Relaxed structures from a DFT study of the gas-phase ligand exchange Cu(dmap)2 + Si2H6 → CuH(dmap) + CH3N(CH3)CH2CH(CH3)OSiH2SiH3; dmap: 1-dimethylamino-2-propoxide

They can include metastable forms and fragments. Learned potentials proposed many of the starting structures.

A free molecule (5 C, 17 H, 1 N, 1 O and 2 Si atoms, singlet), relaxed in ωB97X-D3(BJ):
26
pbc="F F F"
C 2.179 -1.965 1.045
H 1.667 -2.29 1.964
H 2.48 -2.861 0.484
H 3.084 -1.403 1.324
C 1.246 -1.108 0.199
H 1.783 -0.801 -0.718
C 0.79 0.133 0.963
H 0.234 -0.215 1.848
H 1.679 0.692 1.327
N -0.097 0.997 0.188
C -0.792 1.933 1.064
H -1.494 2.542 0.475
H -1.368 1.382 1.821
H -0.089 2.617 1.584
C 0.604 1.726 -0.861
H -0.123 2.301 -1.455
H 1.356 2.431 -0.447
H 1.117 1.035 -1.544
O 0.126 -1.9 -0.168
Si -0.878 -1.553 -1.435
H -0.083 -0.92 -2.529
H -1.356 -2.876 -1.923
Si -2.687 -0.195 -0.889
H -3.942 -0.736 -1.496
H -2.533 1.191 -1.405
H -2.903 -0.158 0.582

The products' complex (10 C, 1 Cu, 30 H, 2 N, 2 O and 2 Si atoms, doublet), relaxed in ωB97X-D3(BJ):
47
pbc="F F F"
Cu -1.276 -0.419 -0.081
C 0.483 0.439 -3.769
H 0.245 1.509 -3.658
H 1.569 0.32 -3.65
H 0.205 0.113 -4.784
C -0.252 -0.375 -2.711
H 0.049 -1.436 -2.818
O 0.048 0.073 -1.409
C -1.768 -0.25 -2.874
H -2.019 0.821 -2.883
H -2.115 -0.694 -3.827
N -2.477 -0.856 -1.728
C -3.85 -0.353 -1.616
H -4.441 -0.607 -2.516
H -3.832 0.739 -1.494
H -4.325 -0.791 -0.729
C -2.475 -2.325 -1.8
H -1.444 -2.699 -1.847
H -3.025 -2.679 -2.693
H -2.952 -2.73 -0.897
C -0.062 -2.161 2.667
H 0.194 -2.367 3.718
H -1.126 -1.889 2.608
H 0.096 -3.082 2.086
C 0.81 -1.042 2.118
H 1.868 -1.334 2.19
O 0.521 -0.858 0.73
C 0.586 0.279 2.846
H -0.448 0.596 2.635
H 0.661 0.114 3.944
N 1.495 1.327 2.4
C 0.968 2.65 2.697
H 0.842 2.824 3.787
H 1.651 3.417 2.301
H -0.009 2.783 2.208
C 2.831 1.168 2.957
H 3.256 0.199 2.661
H 3.491 1.951 2.558
H 2.832 1.235 4.066
Si 1.714 -0.355 -0.436
H -2.321 -0.524 1.027
H 2.019 -1.269 -1.586
H 2.87 -0.804 0.449
Si 2.158 1.918 -0.646
H 3.298 2.42 0.175
H 0.959 2.736 -0.312
H 2.499 2.269 -2.062
